Relaxed point defects in HfMoC2 (P63/mmc)

Each is one defect in a periodic cell, named by the atoms that it adds and removes. Nearby atoms may have rearranged, and its site needn't be the most stable one. Unless it was free, the lattice is the bulk crystal's, which may come from another functional.

One C vacancy (C35Hf18Mo18, net moment 1.8 μB), relaxed in r2SCAN:
71
Lattice="-4.6882 -8.1201 0 9.3763 0 0 0 0 10.5757" pbc="T T T"
Hf 0 -5.414 0.003
Hf -1.563 -2.706 0.003
Hf 1.563 -2.706 0.003
C -3.131 -7.215 1.371
C 0 -7.221 1.376
C 3.131 -7.215 1.371
C -1.566 -4.513 1.38
C 1.566 -4.513 1.38
C 4.688 -4.517 1.371
C 0 -1.801 1.38
C 3.128 -1.803 1.376
C 6.248 -1.803 1.376
Mo -1.566 -6.316 2.647
Mo 1.566 -6.316 2.647
Mo 3.127 -3.612 2.647
Mo 6.249 -3.612 2.647
Mo 1.561 -0.899 2.647
Mo 4.688 -0.902 2.648
Mo 7.815 -0.899 2.647
Mo 4.688 -6.316 2.653
Mo 0 -3.609 2.662
C -3.124 -7.218 3.914
C 0 -7.223 3.916
C 3.124 -7.218 3.914
C -1.582 -4.523 3.923
C 1.582 -4.523 3.923
C 4.688 -4.51 3.914
C 0 -1.782 3.923
C 3.13 -1.802 3.916
C 6.247 -1.802 3.916
Hf -1.57 -8.116 5.302
Hf 1.57 -8.116 5.302
Hf -3.096 -5.396 5.256
Hf 0 -5.422 5.305
Hf 3.096 -5.396 5.256
Hf 1.57 -2.703 5.305
Hf 4.688 -2.715 5.302
Hf 7.806 -2.703 5.305
Hf 0 -0.034 5.256
C -1.564 -6.318 6.658
C 1.564 -6.318 6.658
C 0 -3.609 6.675
C 3.128 -3.609 6.658
C 6.249 -3.609 6.658
C 1.564 -0.9 6.658
C 4.688 -0.902 6.669
C 7.813 -0.9 6.658
Mo -3.088 -7.239 7.941
Mo 0 -7.208 7.934
Mo 3.088 -7.239 7.941
Mo -1.576 -4.519 7.929
Mo 1.576 -4.519 7.929
Mo 4.688 -4.468 7.941
Mo 0 -1.79 7.929
Mo 3.117 -1.809 7.934
Mo 6.259 -1.809 7.934
C 4.688 -6.316 9.099
C -1.557 -6.314 9.207
C 1.557 -6.314 9.207
C 0 -3.609 9.194
C 3.122 -3.605 9.207
C 6.255 -3.605 9.207
C 1.564 -0.908 9.207
C 4.688 -0.902 9.199
C 7.812 -0.908 9.207
Hf 4.688 -8.112 10.548
Hf 3.133 -5.418 10.548
Hf 6.244 -5.418 10.548
Hf -1.564 -8.119 10.567
Hf 1.564 -8.119 10.567
Hf 4.688 -2.709 10.567
